Relaxed surfaces of Pb4Ti2Ta2O13 (C2221)

Miller indices refer to the conventional cell with roughly a = 10.5 Å, b = 10.5 Å, c = 10.5 Å. A slab's termination, or an adsorbate's site, needn't be the most stable one. Unless it was free, the lattice is the bulk crystal's, which may come from another functional.

A (110) slab (52 O, 16 Pb, 8 Ta and 8 Ti atoms), relaxed in r2SCAN with the first 38 atoms held:
84
Lattice="7.396 0 0 0 10.4495 0 0 0 30.4694" pbc="T T F"
O 0.418 0 11.956
O 3.284 0.003 11.987
O 4.117 7.825 12.015
O 6.956 7.837 11.976
O 1.846 2.042 13.393
O 5.522 5.864 13.4
O 1.854 8.407 13.385
Ti 3.727 9.125 13.41
Ta 0.011 9.15 13.422
O 5.529 9.81 13.407
Pb 0.075 3.84 13.462
Pb 3.804 3.951 13.533
O 1.914 5.225 13.454
O 3.304 0 14.846
O 4.122 7.837 14.805
O 6.912 7.849 14.815
O 0.444 10.447 14.821
Pb 5.394 1.274 15.126
Ti 5.516 6.549 15.203
Ti 1.868 1.325 15.266
Pb 1.99 6.499 15.344
O 4.08 5.225 15.623
O 6.939 5.222 15.648
O 0.472 2.624 15.654
O 3.261 2.612 15.664
Pb 3.58 9.175 16.937
O 5.47 0 17.016
Ta 7.372 3.926 17.047
Pb 7.309 9.065 17.008
O 1.861 0.639 17.069
O 5.53 3.183 17.084
Ti 3.657 3.9 17.059
O 1.854 4.585 17.062
O 5.538 7.267 17.076
O 0.428 2.612 18.493
O 3.267 2.601 18.454
O 4.1 5.227 18.483
O 6.965 5.225 18.514
O 2.063 0.501 6.894
Pb 5.513 1.737 7.764
Ti 1.91 1.639 8.083
O 0.282 2.6 8.156
O 3.448 2.751 8.213
O 6.933 5.393 8.264
Ta 7.383 4.163 9.411
O 5.541 0.084 9.637
O 5.551 3.218 9.628
O 1.92 4.522 9.624
O 1.963 0.664 9.702
Pb 7.197 8.918 9.692
Ti 3.616 3.8 9.816
O 5.493 7.523 9.808
Pb 3.66 9.194 9.94
O 4.126 5.262 10.97
O 0.449 2.593 11.101
O 3.313 2.624 11.134
O 6.996 5.254 11.088
Pb 5.667 1.487 11.42
Ta 5.53 6.522 11.462
Ta 1.808 1.322 11.562
Pb 1.894 6.538 11.556
Pb 5.489 1.313 18.913
Ta 5.575 6.547 18.908
Ta 1.854 1.298 19.007
Pb 1.717 6.711 19.049
O 4.071 7.848 19.336
O 0.388 0.03 19.381
O 6.935 7.818 19.369
O 3.258 0.037 19.5
Pb 3.724 3.97 20.529
O 1.891 2.298 20.662
Ti 3.768 9.025 20.653
Pb 0.186 3.693 20.777
O 1.842 5.309 20.832
O 5.421 5.888 20.767
O 1.832 8.442 20.841
O 5.464 9.747 20.846
Ta 0.001 9.388 21.059
O 0.45 0.168 22.206
O 7.102 7.825 22.314
O 3.936 7.976 22.256
Ti 5.473 6.863 22.386
Pb 1.871 6.962 22.705
O 5.321 5.726 23.575

A (111) slab (52 O, 16 Pb, 8 Ta and 8 Ti atoms), relaxed in r2SCAN with the first 30 atoms held:
84
Lattice="7.396 0 0 0.0123 12.802 0 0 0 27.0161" pbc="T T F"
Ta 0.024 2.123 11.623
Ti 3.739 2.109 11.598
Ta 1.898 5.325 11.596
Pb 5.484 5.448 11.57
Ti 3.682 8.539 11.558
Ta 7.397 8.567 11.563
Ti 5.541 11.773 11.573
Pb 2.014 11.651 11.659
O 3.291 6.672 11.946
O 4.135 0.252 11.992
O 6.924 0.256 12.007
O 5.542 2.67 11.991
O 0.453 6.659 11.984
O 1.879 9.096 11.956
O 0.457 2.373 13.514
O 3.316 2.361 13.535
O 1.858 4.867 13.529
O 4.124 8.8 13.487
O 6.99 8.78 13.51
O 5.563 11.277 13.517
Pb 3.592 0.113 14.506
Pb 5.406 3.239 14.5
Pb 7.333 12.784 14.5
Ti 1.88 3.199 14.644
Pb 0.087 6.295 14.624
Ta 5.522 9.606 14.591
Pb 3.816 6.344 14.746
Pb 1.937 9.622 14.716
O 5.482 1.108 15.306
O 1.926 7.43 15.417
O 1.933 7.358 7.216
O 5.537 2.839 7.526
O 4.014 0.231 7.643
O 7.044 0.233 7.58
Ta 5.56 1.135 8.353
Pb 1.986 1.14 8.61
Pb 3.743 4.041 8.644
Pb 7.335 4.039 8.613
Pb 3.892 10.903 8.646
Pb 7.299 10.996 8.585
Pb 5.52 7.616 8.722
Ti 1.884 7.443 8.877
O 5.532 5.363 9.294
O 1.907 11.8 9.359
O 1.862 5.749 9.627
O 0.326 8.251 9.582
O 3.415 8.258 9.592
O 4.142 1.958 9.689
O 6.92 1.979 9.671
O 5.591 12.213 9.666
O 1.862 1.564 11.103
O 0.421 4.047 11.106
O 3.32 4.045 11.129
O 5.557 7.913 11.053
O 4.1 10.439 11.078
O 6.973 10.414 11.107
O 1.858 1.707 15.625
O 3.315 4.081 15.639
O 5.521 7.911 15.647
O 4.084 10.405 15.647
O 6.931 10.41 15.595
O 0.416 4.142 15.68
O 1.863 10.044 17.101
O 4.034 6.205 17.248
O 3.222 12.503 17.221
O 0.337 12.619 17.233
Ti 3.783 10.682 17.448
O 5.497 3.817 17.458
Ti 3.633 4.213 17.453
Ta 0.069 4.281 17.516
Ti 5.525 7.608 17.482
O 6.812 6.122 17.573
Pb 5.578 0.953 17.85
Ta 0.057 10.665 17.842
Ta 1.842 1.044 17.915
O 3.218 2.498 17.918
Pb 2.086 7.55 17.941
O 6.84 8.767 17.896
O 5.467 11.227 17.949
O 0.344 2.458 18.042
O 4.123 8.817 18.008
O 1.83 4.818 18.058
O 0.565 10.778 19.493
O 1.941 0.621 19.584
